Relaxed structures from a DFT study of interstitial H in amorphous In-Ga-Zn oxide (In:Ga:Zn = 4:1:1)

They can include metastable forms and reference structures, such as a clean host or a free molecule. Learned potentials proposed many of the starting structures, and made any amorphous part.

A periodic cell (Ga12HIn48O102Zn12, charge +1), relaxed in r2SCAN:
175
Lattice="13.2307 0 0 0 13.2307 0 0 0 13.2307" pbc="T T T"
Ga 2.588 9.94 0.132
O 0.772 9.722 0.203
In 8.061 0.269 0.296
O 6.348 12.358 0.349
O 11.062 4.67 0.432
In 7.292 8.766 0.393
Ga 10.986 2.881 0.484
O 3.496 2.056 0.622
In 9.44 6.016 0.633
Ga 12.746 8.367 0.782
In 4.609 5.902 0.944
In 12.912 11.372 0.929
O 11.508 9.773 1.082
O 8.719 10.115 1.109
In 7.183 3.716 1.197
O 1.052 12.975 1.224
In 1.997 3.392 1.437
O 11.164 7.133 1.37
O 11.385 12.818 1.38
O 3.7 12.901 1.533
Zn 5.112 11.58 1.639
O 3.348 10.35 1.726
O 0.462 5.135 1.849
O 8.371 7.469 1.944
Ga 4.61 1.144 2.134
In 12.792 1.073 2.095
O 6.148 9.887 2.071
O 6.254 2.103 2.227
O 3.276 4.79 2.187
O 3.645 7.347 2.158
O 11.037 2.363 2.261
O 8.776 4.587 2.283
Zn 1.965 6.431 2.329
In 10.055 8.795 2.28
O 0.468 7.779 2.35
O 6.036 5.189 2.527
O 8.374 13.043 2.453
Zn 2.246 11.802 2.575
In 7.701 11.018 2.856
O 0.894 2.43 2.966
In 12.213 6.279 3.02
In 4.484 8.992 2.962
O 0.386 10.86 3.057
In 10.355 12.474 3.154
O 5.603 12.908 3.311
O 3.737 2.21 3.357
In 7.448 6.452 3.49
O 9.673 10.476 3.64
In 10.027 3.493 3.668
In 4.777 3.97 3.703
In 7.146 1.087 3.946
O 11.4 8.179 3.87
O 12.124 0.156 3.988
In 0.085 9.058 4.012
O 10.601 5.436 4.34
O 1.954 12.672 4.26
O 5.872 7.892 4.351
O 3.838 10.261 4.446
In 2.396 1.359 4.589
Zn 0.125 3.534 4.576
O 8.569 2.471 4.688
O 0.027 5.521 4.762
O 8.572 7.864 4.909
O 6.931 10.874 4.901
In 0.155 11.953 4.95
H 11.322 5.273 4.981
O 9.584 12.995 5.048
O 5.967 2.743 5.069
In 5.031 11.943 5.114
O 3.939 5.138 5.175
O 7.524 5.318 5.225
Zn 4.6 6.835 5.211
O 1.511 8.019 5.166
O 11.532 2.957 5.308
In 10.353 9.234 5.418
O 12.269 10.198 5.619
O 1.254 2.525 5.732
In 11.172 0.893 5.793
Ga 7.549 3.574 5.828
In 7.069 9 5.831
O 6.67 0.152 5.952
O 3.828 0.323 5.989
Ga 0.899 6.503 6.086
In 2.885 9.418 6.102
In 9.152 6.255 6.239
In 8.282 12.092 6.341
O 1.493 10.907 6.61
O 10.646 7.576 6.717
O 8.861 10.069 6.706
In 5.316 1.65 6.798
O 3.81 7.686 6.763
O 12.555 12.831 6.772
O 9.355 4.288 6.995
Zn 3.649 4.814 7.016
O 4.391 10.902 6.961
O 1.64 5.095 7.145
In 2.749 12.373 7.402
In 11.187 3.412 7.489
Zn 12.874 10.806 7.512
O 10.211 1.523 7.553
O 3.826 2.961 7.556
O 6.92 3.398 7.587
In 1.659 2.834 7.709
O 0.348 7.233 7.738
O 6.368 8.714 7.847
O 8.095 6.286 8.156
O 12.845 2.414 8.263
O 1.951 0.831 8.371
In 11.71 7.756 8.412
O 8.918 12.247 8.376
O 12.08 5.152 8.501
Ga 8.169 4.443 8.611
In 4.668 7.334 8.611
O 11.497 9.875 8.647
Zn 9.533 10.374 8.581
In 12.996 0.424 8.729
O 5.372 1.106 8.834
O 4.309 5.335 8.805
Ga 0.729 5.549 8.755
In 5.09 10.544 8.868
Ga 9.736 0.569 9.046
Zn 5.367 3.47 9.042
Ga 7.555 7.798 9.021
O 0.36 11.76 9.209
O 3.453 11.956 9.371
Zn 6.886 0.164 9.553
O 1.473 3.827 9.608
O 8.865 8.868 9.636
O 9.661 4.029 9.798
O 4.078 8.951 9.77
In 3.483 0.955 9.905
O 11.279 0.352 10.045
O 8.353 1.27 10.03
Ga 11.147 5.075 10.128
O 1.674 6.359 10.126
O 6.335 11.639 10.054
O 6.979 4.127 10.16
O 10.948 6.939 10.224
O 6.292 7.185 10.23
Zn 2.051 11.058 10.331
O 0.869 9.554 10.372
O 4.151 2.984 10.606
In 12.337 10.658 10.556
In 3.055 4.813 10.656
Ga 9.852 8.203 11.086
O 1.711 1.056 11.242
In 0.539 2.759 11.312
In 8.472 2.944 11.331
O 12.314 4.288 11.267
In 1.384 7.92 11.381
O 10.793 9.679 11.539
In 4.832 8.125 11.642
O 4.451 0.407 11.731
In 6.492 5.558 11.68
O 4.254 6.022 11.802
In 5.319 11.7 11.902
In 11.173 0.3 12.207
O 3.004 11.348 12.182
O 12.511 11.958 12.154
O 5.889 9.744 12.334
In 5.025 2.344 12.407
O 8.842 7.582 12.451
O 9.424 12.399 12.466
O 13.12 7.22 12.61
O 2.999 8.345 12.586
O 9.768 1.928 12.728
O 1.56 4.076 12.652
O 8.217 4.692 12.687
O 7.1 2.015 12.77
In 2.566 0.176 12.993
Zn 10.054 10.68 13.013
O 12.512 1.932 13.068
In 12.989 5.231 13.069
O 5.543 4.225 13.187
O 6.092 7.097 13.226

A periodic cell (Ga12HIn48O102Zn12, charge +1), relaxed in HSE06:
175
Lattice="13.2307 0 0 0 13.2307 0 0 0 13.2307" pbc="T T T"
Ga 2.599 9.95 0.13
O 0.788 9.739 0.245
In 8.04 0.272 0.305
O 6.337 12.362 0.346
O 11.044 4.66 0.365
In 7.295 8.751 0.383
Ga 10.974 2.873 0.469
O 3.508 2.066 0.631
In 9.435 5.995 0.636
Ga 12.774 8.369 0.801
In 12.898 11.373 0.927
In 4.631 5.903 0.967
O 11.518 9.753 1.079
O 8.723 10.081 1.103
In 7.172 3.71 1.188
O 1.036 12.973 1.205
O 11.169 7.108 1.381
O 11.386 12.8 1.418
In 2.004 3.396 1.47
O 3.685 12.923 1.546
O 3.362 10.364 1.724
Zn 5.113 11.609 1.663
O 0.446 5.154 1.883
O 8.376 7.445 1.954
In 12.78 1.063 2.098
Ga 4.599 1.166 2.136
O 6.156 9.896 2.073
O 6.255 2.097 2.226
O 11.061 2.381 2.249
O 8.789 4.529 2.236
O 3.282 4.801 2.187
O 3.66 7.357 2.155
Zn 1.969 6.441 2.329
In 10.065 8.774 2.26
O 0.469 7.789 2.377
O 6.046 5.185 2.541
O 8.361 13.018 2.463
Zn 2.226 11.812 2.57
In 4.493 9.006 2.948
In 7.721 10.989 2.852
O 0.89 2.413 2.956
In 12.218 6.29 3.04
O 0.381 10.856 3.075
In 10.348 12.461 3.168
O 5.58 12.922 3.328
O 3.736 2.23 3.366
In 7.432 6.472 3.506
In 10.015 3.476 3.648
O 9.675 10.46 3.624
In 4.783 3.977 3.712
In 7.128 1.083 3.94
O 11.394 8.186 3.868
O 12.112 0.152 3.997
In 0.072 9.064 4.025
O 10.619 5.399 4.309
O 5.881 7.897 4.344
O 1.926 12.69 4.259
O 3.863 10.248 4.456
In 2.395 1.36 4.577
Zn 0.129 3.536 4.591
O 8.563 2.457 4.67
O 0.008 5.531 4.793
O 8.565 7.853 4.928
O 6.938 10.87 4.897
In 0.143 11.955 4.947
H 11.332 5.228 4.951
O 5.968 2.738 5.074
In 5.043 11.936 5.118
O 9.599 12.978 5.06
O 3.99 5.156 5.175
O 7.578 5.293 5.197
Zn 4.587 6.876 5.224
O 1.477 8.043 5.207
O 11.537 2.937 5.305
In 10.349 9.227 5.411
O 12.257 10.205 5.615
O 1.335 2.583 5.719
In 11.171 0.885 5.796
Ga 7.556 3.561 5.82
In 7.08 9.005 5.825
O 6.67 0.144 5.946
O 3.824 0.314 5.979
Ga 0.871 6.515 6.113
In 2.874 9.441 6.096
In 9.16 6.242 6.244
In 8.284 12.094 6.334
O 1.498 10.924 6.618
O 10.633 7.577 6.716
O 8.869 10.081 6.688
In 5.301 1.638 6.782
O 3.806 7.73 6.762
O 12.559 12.832 6.771
O 9.387 4.291 7.007
Zn 3.634 4.805 6.997
O 4.39 10.92 6.968
O 1.64 5.114 7.161
In 2.749 12.387 7.399
In 11.209 3.403 7.467
Zn 12.866 10.817 7.513
O 10.231 1.523 7.552
O 3.837 2.964 7.555
O 6.953 3.392 7.58
In 1.67 2.825 7.713
O 0.304 7.215 7.765
O 6.388 8.681 7.818
O 8.106 6.271 8.149
O 12.865 2.395 8.212
O 1.957 0.83 8.382
In 11.678 7.76 8.414
O 8.912 12.254 8.362
O 12.08 5.11 8.511
Ga 8.19 4.435 8.614
In 4.699 7.356 8.581
Zn 9.526 10.37 8.572
In 12.984 0.425 8.724
O 11.498 9.869 8.65
O 5.359 1.106 8.815
O 4.336 5.365 8.761
Ga 0.712 5.534 8.767
In 5.052 10.571 8.878
Ga 9.725 0.578 9.037
Zn 5.396 3.44 9.023
Ga 7.563 7.78 9.008
O 0.328 11.768 9.233
O 3.426 11.961 9.365
Zn 6.873 0.173 9.551
O 1.494 3.819 9.612
O 8.87 8.848 9.623
O 9.652 4.038 9.832
O 4.113 8.946 9.755
In 3.484 0.958 9.916
O 11.268 0.376 10.035
O 8.346 1.274 10.027
Ga 11.154 5.06 10.138
O 1.673 6.351 10.123
O 6.297 11.652 10.056
O 6.979 4.125 10.155
O 10.945 6.929 10.215
O 6.305 7.182 10.224
O 0.866 9.564 10.424
Zn 2.025 11.089 10.351
In 3.115 4.843 10.549
O 4.163 2.992 10.597
In 12.326 10.636 10.564
Ga 9.845 8.188 11.084
O 1.73 1.076 11.265
In 0.567 2.778 11.349
In 8.456 2.945 11.337
O 12.365 4.318 11.258
In 1.394 7.905 11.375
O 10.767 9.675 11.521
In 4.844 8.124 11.631
O 4.457 0.416 11.729
In 6.479 5.553 11.672
O 4.265 6.023 11.763
In 5.32 11.699 11.912
In 11.147 0.309 12.182
O 3.014 11.367 12.192
O 12.432 11.93 12.165
O 5.897 9.738 12.328
In 5.011 2.359 12.405
O 8.853 7.572 12.463
O 3.008 8.375 12.55
O 9.413 12.416 12.498
O 13.172 7.216 12.646
O 9.739 1.931 12.73
O 1.505 4.045 12.74
O 8.188 4.698 12.681
O 7.08 2.014 12.773
In 2.577 0.188 13.005
O 12.47 1.904 13.031
Zn 10.053 10.684 13.005
In 12.98 5.235 13.101
O 5.533 4.233 13.194
O 6.081 7.098 13.22

A periodic cell (Ga12HIn48O102Zn12, charge -1), relaxed in r2SCAN:
175
Lattice="13.2307 0 0 0 13.2307 0 0 0 13.2307" pbc="T T T"
Ga 2.569 9.898 0.123
In 8.078 0.269 0.269
O 11.092 4.625 0.299
O 0.761 9.613 0.252
O 6.36 12.355 0.314
In 7.279 8.736 0.44
Ga 10.968 2.845 0.495
O 3.527 2.003 0.621
In 9.489 5.994 0.553
Ga 12.69 8.249 0.866
In 12.937 11.295 0.946
In 7.206 3.668 1.139
In 4.736 5.9 1.086
O 11.494 9.718 1.101
O 8.699 10.108 1.124
O 1.074 12.912 1.218
In 2.103 3.424 1.378
O 11.43 12.757 1.358
O 11.132 7.076 1.45
Zn 5.124 11.533 1.584
O 3.73 12.867 1.566
O 0.756 5.084 1.654
O 3.353 10.316 1.697
O 8.384 7.424 1.928
In 12.822 1.049 2.063
O 8.859 4.484 2.117
O 6.142 9.885 2.094
Ga 4.686 1.09 2.166
O 6.322 2.06 2.197
O 10.951 2.194 2.223
O 3.452 4.708 2.232
O 3.643 7.339 2.2
Zn 1.954 6.456 2.299
In 10.012 8.786 2.307
O 0.365 7.659 2.435
O 8.402 13.051 2.406
O 6.198 5.151 2.566
Zn 2.295 11.747 2.642
O 0.951 2.404 2.887
In 7.682 11.053 2.873
In 4.456 9.016 3.015
H 12.012 4.337 3.109
O 0.414 10.807 3.076
In 10.354 12.514 3.122
In 11.931 6.22 3.286
O 5.712 12.895 3.285
O 3.848 2.153 3.403
In 7.935 6.107 3.471
O 9.667 10.522 3.639
In 10.199 3.573 3.663
In 4.87 3.953 3.728
O 11.345 8.22 3.913
O 12.118 0.142 3.981
In 7.249 1.124 3.951
In 0.072 9.011 4.035
O 1.888 12.739 4.241
O 10.016 5.613 4.279
O 3.726 10.425 4.377
In 2.322 1.437 4.491
Zn 0.061 3.668 4.506
O 5.681 8.119 4.511
O 8.616 2.597 4.62
O 0.063 5.645 4.833
O 8.545 7.925 4.93
O 6.945 10.915 4.915
In 0.146 11.932 4.947
O 9.525 13.074 5.01
O 6.036 2.729 5.068
In 5.051 11.992 5.084
O 3.995 5.109 5.2
O 1.537 8.089 5.211
O 7.35 5.391 5.346
Zn 4.711 6.771 5.26
O 11.545 2.947 5.358
In 10.308 9.266 5.442
O 12.261 10.195 5.636
O 1.254 2.664 5.652
In 11.161 0.9 5.78
Ga 7.589 3.619 5.842
In 7.042 9.019 5.838
O 3.824 0.344 5.945
O 6.689 0.185 5.951
Ga 0.95 6.567 6.142
In 2.958 9.436 6.072
In 9.2 6.254 6.208
In 8.28 12.12 6.34
O 1.516 10.912 6.602
O 8.848 10.12 6.733
In 5.32 1.665 6.778
O 10.61 7.645 6.775
O 3.783 7.663 6.801
O 12.535 12.828 6.762
O 4.437 10.902 6.925
O 9.324 4.273 7.008
Zn 3.658 4.828 7.033
O 1.67 5.133 7.176
In 2.776 12.388 7.355
In 11.19 3.429 7.465
Zn 12.9 10.79 7.509
O 10.223 1.521 7.563
In 1.656 2.841 7.649
O 3.83 2.957 7.551
O 6.91 3.382 7.595
O 0.375 7.26 7.804
O 6.366 8.739 7.877
O 8.137 6.296 8.172
O 1.951 0.834 8.331
O 12.848 2.408 8.252
In 11.722 7.766 8.428
O 8.904 12.267 8.39
O 12.081 5.158 8.487
Ga 8.164 4.452 8.604
In 4.652 7.33 8.639
Zn 9.532 10.388 8.59
In 13.004 0.416 8.705
O 11.5 9.893 8.66
O 5.36 1.023 8.79
O 4.309 5.329 8.822
Ga 0.737 5.536 8.779
In 5.106 10.524 8.843
Zn 5.353 3.511 9.024
Ga 7.563 7.802 9.017
Ga 9.752 0.574 9.057
O 0.37 11.753 9.198
O 3.451 11.933 9.334
Zn 6.901 0.139 9.513
O 1.496 3.8 9.558
O 8.864 8.885 9.643
O 9.673 4.029 9.793
O 4.078 8.966 9.789
In 3.49 0.934 9.881
O 8.352 1.258 10.028
O 6.348 11.613 10.044
O 11.297 0.326 10.052
O 6.978 4.12 10.139
Ga 11.16 5.07 10.123
O 1.626 6.322 10.198
O 10.953 6.936 10.233
O 6.305 7.199 10.232
Zn 2.064 11.031 10.306
O 0.861 9.544 10.39
O 4.168 2.953 10.585
In 12.338 10.667 10.551
In 3.017 4.769 10.724
Ga 9.856 8.211 11.081
O 1.722 1 11.222
In 0.551 2.707 11.242
O 12.384 4.28 11.2
In 8.482 2.945 11.305
In 1.31 7.905 11.426
O 10.794 9.687 11.538
O 4.447 0.373 11.717
In 6.456 5.54 11.654
O 4.292 6.012 11.734
In 4.815 8.106 11.653
In 5.326 11.674 11.878
In 11.203 0.265 12.228
O 2.992 11.311 12.176
O 12.554 11.928 12.166
In 5.024 2.323 12.394
O 5.865 9.724 12.372
O 1.673 4.014 12.495
O 8.855 7.596 12.451
O 9.447 12.37 12.467
O 8.212 4.701 12.615
O 13.039 7.177 12.624
O 2.973 8.302 12.579
O 9.764 1.898 12.7
O 7.099 2.003 12.728
In 2.581 0.138 13.006
O 12.516 1.916 13.043
In 13.061 5.163 13.033
Zn 10.058 10.649 13.041
O 5.537 4.214 13.187
O 6.087 7.086 13.229

A periodic cell (Ga12HIn48O102Zn12, charge -1), relaxed in HSE06:
175
Lattice="13.2307 0 0 0 13.2307 0 0 0 13.2307" pbc="T T T"
O 6.075 7.081 0.003
Ga 2.578 9.908 0.127
In 8.049 0.269 0.295
O 11.098 4.634 0.269
O 0.777 9.635 0.293
O 6.346 12.351 0.311
In 7.28 8.723 0.434
Ga 10.977 2.855 0.475
O 3.544 2.015 0.625
In 9.492 5.984 0.55
Ga 12.711 8.255 0.876
In 12.924 11.301 0.941
In 7.201 3.665 1.135
In 4.777 5.901 1.139
O 11.502 9.709 1.093
O 8.701 10.079 1.114
O 1.065 12.903 1.195
In 2.124 3.443 1.365
O 11.434 12.752 1.393
O 11.139 7.069 1.45
O 0.789 5.092 1.623
Zn 5.124 11.559 1.613
O 3.719 12.893 1.58
O 3.368 10.329 1.699
O 8.394 7.408 1.933
In 12.816 1.044 2.057
O 8.86 4.472 2.104
O 6.152 9.893 2.097
Ga 4.687 1.106 2.175
O 6.345 2.038 2.183
O 10.981 2.227 2.207
O 3.472 4.708 2.24
O 3.664 7.349 2.208
Zn 1.963 6.474 2.289
In 10.023 8.776 2.283
O 8.396 13.024 2.422
O 0.364 7.66 2.452
O 6.212 5.128 2.588
Zn 2.274 11.757 2.634
O 0.979 2.378 2.831
In 7.702 11.024 2.875
In 4.47 9.032 3.015
H 12.024 4.357 3.097
O 0.408 10.804 3.093
In 10.355 12.499 3.138
In 11.917 6.228 3.294
O 5.695 12.905 3.299
O 3.87 2.161 3.425
In 7.962 6.083 3.466
O 9.671 10.506 3.622
In 10.196 3.563 3.654
In 4.867 3.963 3.756
O 11.341 8.224 3.903
O 12.117 0.143 3.987
In 7.232 1.122 3.951
In 0.062 9.014 4.041
O 1.869 12.751 4.243
O 10.016 5.595 4.275
In 2.295 1.448 4.432
O 3.74 10.418 4.391
O 5.673 8.142 4.518
O 8.612 2.586 4.606
Zn 0.049 3.705 4.566
O 0.035 5.676 4.858
O 8.543 7.914 4.947
O 6.951 10.914 4.913
In 0.14 11.93 4.945
O 9.553 13.051 5.024
O 6.04 2.725 5.076
In 5.059 11.986 5.09
O 4.023 5.132 5.208
O 11.538 2.936 5.349
O 7.382 5.37 5.332
Zn 4.686 6.815 5.288
O 1.505 8.114 5.252
In 10.304 9.25 5.434
O 1.299 2.691 5.629
O 12.251 10.196 5.63
In 11.171 0.892 5.783
Ga 7.598 3.605 5.843
In 7.048 9.02 5.831
O 6.698 0.181 5.945
O 3.831 0.325 5.943
In 2.949 9.456 6.076
In 9.199 6.24 6.206
Ga 0.92 6.587 6.171
In 8.287 12.119 6.332
O 1.522 10.93 6.615
O 8.858 10.126 6.713
In 5.302 1.653 6.764
O 10.604 7.632 6.768
O 3.771 7.7 6.821
O 12.537 12.822 6.76
O 4.437 10.907 6.936
O 9.34 4.27 7.016
Zn 3.628 4.822 7.025
O 1.649 5.14 7.179
In 2.786 12.399 7.354
O 3.826 2.954 7.534
In 11.193 3.417 7.451
Zn 12.894 10.795 7.509
O 10.233 1.517 7.556
In 1.662 2.819 7.639
O 6.926 3.381 7.594
O 0.333 7.24 7.836
O 6.374 8.721 7.859
O 12.86 2.381 8.177
O 8.141 6.285 8.164
O 1.954 0.827 8.345
In 11.688 7.763 8.43
O 8.913 12.267 8.372
O 12.074 5.113 8.497
Ga 8.17 4.449 8.608
In 4.666 7.328 8.637
Zn 9.531 10.379 8.577
In 12.992 0.413 8.696
O 11.505 9.879 8.664
O 5.34 1.029 8.775
O 4.309 5.337 8.798
Ga 0.719 5.508 8.786
In 5.082 10.526 8.848
Ga 9.739 0.581 9.046
Zn 5.354 3.512 9.008
Ga 7.563 7.788 9.003
O 0.333 11.759 9.224
O 3.436 11.934 9.329
Zn 6.877 0.152 9.517
O 1.495 3.778 9.55
O 8.87 8.861 9.625
O 9.66 4.035 9.818
O 4.104 8.951 9.785
In 3.491 0.933 9.891
O 11.287 0.369 10.042
O 8.344 1.259 10.022
O 6.311 11.621 10.041
O 6.976 4.119 10.143
Ga 11.16 5.054 10.13
O 1.609 6.298 10.203
O 10.95 6.923 10.228
O 6.317 7.193 10.227
Zn 2.045 11.064 10.324
O 0.864 9.559 10.439
O 4.172 2.955 10.586
In 12.329 10.643 10.562
In 3.022 4.766 10.698
Ga 9.845 8.198 11.075
O 1.741 1.011 11.246
O 12.407 4.285 11.198
In 0.572 2.711 11.267
In 8.469 2.944 11.308
In 1.334 7.894 11.409
O 10.762 9.687 11.518
O 4.457 0.379 11.716
In 6.442 5.532 11.652
O 4.303 6.016 11.675
In 4.825 8.1 11.651
In 5.325 11.667 11.886
In 11.175 0.283 12.203
O 3.007 11.325 12.189
O 12.468 11.907 12.174
In 5.021 2.333 12.392
O 5.877 9.713 12.362
O 1.683 4.018 12.492
O 8.862 7.583 12.456
O 9.433 12.4 12.506
O 8.193 4.701 12.622
O 13.085 7.188 12.639
O 2.979 8.326 12.555
O 9.759 1.921 12.693
O 7.092 2 12.73
In 2.599 0.148 13.02
O 12.5 1.904 13.013
In 13.068 5.177 13.027
Zn 10.054 10.662 13.029
O 5.532 4.223 13.197

A periodic cell (Ga12HIn48O102Zn12, charge +1), relaxed in r2SCAN:
175
Lattice="13.2307 0 0 0 13.2307 0 0 0 13.2307" pbc="T T T"
O 6.06 7.101 0.006
Ga 2.573 9.948 0.163
In 8.056 0.289 0.294
O 0.767 9.677 0.284
O 6.347 12.375 0.333
Ga 11.001 2.887 0.399
O 10.997 4.68 0.371
In 7.251 8.79 0.432
O 3.444 2.114 0.565
In 9.405 6.06 0.564
Ga 12.704 8.318 0.845
In 4.551 5.939 0.965
In 12.908 11.347 0.958
In 7.096 3.711 1.089
O 11.478 9.752 1.098
O 8.679 10.145 1.156
O 1.06 12.979 1.243
In 1.907 3.453 1.36
O 11.122 7.105 1.424
O 11.418 12.823 1.413
O 3.727 12.973 1.582
O 3.345 10.402 1.744
Zn 5.118 11.62 1.653
O 0.403 5.074 1.816
O 8.334 7.48 1.926
Ga 4.515 1.323 1.977
In 12.796 1.1 2.116
O 8.638 4.65 2.105
O 6.13 9.864 2.077
O 6.237 2.05 2.16
O 11.037 2.404 2.199
O 3.239 4.764 2.188
O 3.591 7.315 2.285
In 10.008 8.795 2.312
O 0.412 7.713 2.398
O 8.438 13.105 2.432
O 5.991 5.183 2.501
Zn 1.895 6.357 2.529
Zn 2.24 11.833 2.595
In 7.627 11.079 2.911
O 0.94 2.437 2.977
In 4.464 9 2.964
In 12.123 6.201 3.123
O 0.337 10.886 3.08
In 10.355 12.47 3.173
O 5.879 12.602 3.322
O 3.806 2.192 3.416
In 9.83 3.584 3.377
In 7.404 6.462 3.466
In 4.795 3.978 3.72
O 9.64 10.489 3.663
In 7.157 1.046 3.901
O 11.375 8.163 3.895
O 12.083 0.255 4.026
In 0.06 9.061 4.001
O 1.91 12.688 4.272
O 10.72 5.158 4.351
O 5.878 7.851 4.366
O 3.85 10.265 4.462
In 2.44 1.342 4.616
O 8.709 2.385 4.629
Zn 0.38 3.655 4.58
O 0.4 5.591 4.576
O 8.621 7.788 4.875
O 6.068 2.706 5.007
O 6.964 10.766 5.014
In 0.109 11.995 4.969
O 7.728 5.189 5.071
In 5.1 11.88 5.149
O 9.606 12.938 5.1
O 3.962 5.132 5.186
Zn 4.528 6.871 5.195
O 1.526 8.098 5.157
H 11.289 3.825 5.336
In 10.36 9.225 5.433
O 12.263 10.219 5.628
O 11.814 3.065 5.701
In 11.105 0.947 5.816
O 1.283 2.487 5.783
Ga 7.671 3.498 5.792
O 6.707 0.136 5.945
In 7.134 8.875 5.861
O 3.882 0.294 5.962
In 9.416 6.091 6.027
Ga 0.989 6.55 6.064
In 2.881 9.446 6.113
In 8.277 12.007 6.342
O 1.488 10.938 6.608
O 10.71 7.538 6.683
O 8.897 9.996 6.743
In 5.368 1.648 6.772
O 3.74 7.669 6.77
O 12.538 12.901 6.776
O 9.411 4.179 6.984
Zn 3.654 4.813 7.023
O 4.388 10.891 6.988
O 1.648 5.104 7.127
In 2.772 12.377 7.391
O 3.852 2.948 7.515
O 6.94 3.364 7.52
Zn 12.893 10.767 7.512
O 10.291 1.471 7.66
O 0.384 7.266 7.706
In 1.672 2.835 7.75
O 6.354 8.655 7.836
In 11.171 3.364 7.879
O 8.165 6.267 8.035
O 1.95 0.825 8.345
In 11.726 7.741 8.397
O 8.865 12.19 8.384
Ga 8.173 4.457 8.527
O 12.116 5.214 8.565
In 4.657 7.334 8.602
Zn 9.544 10.337 8.599
O 12.867 2.405 8.749
Ga 0.778 5.619 8.742
O 11.509 9.854 8.654
In 12.99 0.364 8.755
O 5.367 1.092 8.815
O 4.315 5.334 8.801
In 5.098 10.538 8.885
Zn 5.361 3.482 9.004
Ga 7.579 7.721 8.96
Ga 9.729 0.448 9.091
O 0.384 11.714 9.188
O 3.446 11.951 9.38
Zn 6.879 0.157 9.532
O 1.528 3.913 9.562
O 8.822 8.848 9.62
O 9.736 4.029 9.722
O 4.076 8.951 9.77
In 3.478 0.936 9.891
O 8.36 1.247 10.015
O 11.256 0.107 10.064
O 7.002 4.132 10.085
O 1.69 6.42 10.138
O 6.325 11.645 10.068
Ga 11.144 5.173 10.185
O 10.935 7.006 10.245
O 6.304 7.168 10.2
Zn 2.051 11.037 10.334
O 0.846 9.564 10.444
O 4.138 2.992 10.554
In 12.316 10.693 10.565
In 3.038 4.834 10.694
In 0.487 2.77 11.141
Ga 9.813 8.266 11.082
O 1.704 1.078 11.211
In 8.473 2.952 11.273
O 12.281 4.302 11.275
In 1.364 7.931 11.451
O 10.721 9.766 11.515
In 6.455 5.566 11.636
In 4.83 8.141 11.635
O 4.418 0.409 11.739
O 4.244 6.058 11.787
In 5.306 11.706 11.91
In 11.197 0.266 12.237
O 2.985 11.357 12.207
O 12.582 11.96 12.184
In 5.007 2.35 12.329
O 5.879 9.754 12.33
O 8.817 7.639 12.451
O 9.434 12.408 12.504
O 1.538 4.09 12.55
O 8.182 4.715 12.585
O 13.061 7.225 12.622
O 3.011 8.355 12.625
O 9.768 1.932 12.664
O 7.083 2.036 12.723
In 2.518 0.174 12.977
O 12.519 1.93 13.023
O 5.462 4.237 13.138
In 12.958 5.233 13.062
Zn 10.006 10.671 13.059
